Relaxed point defects in MnGe2Se4 (Cc)

Each is one defect in a periodic cell, named by the atoms that it adds and removes. Nearby atoms may have rearranged, and its site needn't be the most stable one. Unless it was free, the lattice is the bulk crystal's, which may come from another functional.

One Ge vacancy (Ge23Mn12Se48, net moment 0.2 μB), relaxed in r2SCAN:
83
Lattice="3.1998 -5.5265 10.7502 -3.1775 -16.5796 10.6873 6.3549 0 -21.3746" pbc="T T T"
Ge 6.085 -2.705 -18.796
Ge 6.125 -8.236 -13.486
Se 4.613 -6.444 -13.53
Mn 5.756 -4.06 -13.477
Se 4.916 -10.249 -13.28
Se 8.098 -4.723 -13.3
Se 4.398 -2.815 -11.71
Ge 6.143 -10.062 -10.369
Se 4.535 -8.059 -9.946
Se 4.586 -15.584 -8.167
Ge 2.927 -8.326 -8.169
Ge 6.129 -13.792 -8.115
Mn 2.497 -12.308 -8.062
Se 7.734 -9.996 -8.142
Se 4.534 -4.525 -8.149
Mn 2.526 -1.32 -8.063
Mn 5.715 -6.829 -8.031
Se 4.903 -11.79 -7.917
Se 8.091 -6.219 -7.932
Se 4.413 -8.272 -6.269
Ge 2.982 -6.523 -4.999
Ge 6.156 -11.965 -4.912
Se 4.577 -14.019 -4.571
Se 4.537 -3.056 -4.58
Se 7.646 -8.571 -4.54
Se 1.312 -12.088 -2.867
Se 4.575 -17.581 -2.845
Ge 2.935 -13.792 -2.835
Ge 6.066 -8.415 -2.832
Se 4.518 -6.625 -2.803
Ge 2.952 -2.767 -2.794
Se 1.366 -1.032 -2.844
Ge 6.153 -19.249 -2.704
Mn 5.681 -15.339 -2.655
Mn 2.474 -9.791 -2.715
Mn 5.729 -4.322 -2.684
Se 1.777 -15.831 -2.574
Se 4.841 -10.406 -2.465
Se 1.724 -4.769 -2.511
Se 4.388 -13.828 -0.922
Se 1.233 -8.312 -0.942
Ge 2.865 -15.598 0.152
Ge 2.96 -4.53 0.32
Ge 6.184 -21.148 0.439
Ge 6.168 -10.135 0.379
Se 1.307 -13.558 0.715
Se 1.351 -2.468 0.748
Se 4.563 -19.144 0.785
Se 4.559 -8.104 0.78
Se 4.534 -15.559 2.507
Ge -0.249 -13.841 2.525
Se 1.37 -10.068 2.518
Ge 2.948 -19.377 2.556
Mn 2.542 -12.38 2.624
Ge 2.953 -8.341 2.567
Mn -0.649 -6.767 2.667
Se 1.746 -17.358 2.752
Se 4.939 -11.814 2.76
Se 1.776 -6.304 2.818
Se 1.4 -2.753 4.24
Se 4.431 -19.317 4.447
Se 1.246 -13.796 4.402
Se 4.438 -8.279 4.457
Ge 2.946 -17.594 5.666
Ge -0.21 -12.047 5.689
Ge 2.958 -6.517 5.663
Se -1.811 -14.04 6.115
Se 4.524 -14.048 6.131
Se 1.357 -8.517 6.095
Ge 2.94 -13.797 7.923
Se 1.352 -12.057 7.892
Mn -0.661 -15.304 8.008
Mn 2.527 -9.747 8.011
Se 1.748 -15.818 8.179
Se 1.28 -19.408 9.765
Se -1.889 -13.871 9.782
Se 1.26 -8.296 9.772
Ge 2.952 -15.568 11.047
Se 1.392 -13.532 11.489
Se 1.386 -21.116 13.23
Mn -0.641 -17.919 13.294
Se 1.716 -17.347 13.492
Se 1.251 -13.74 15.148
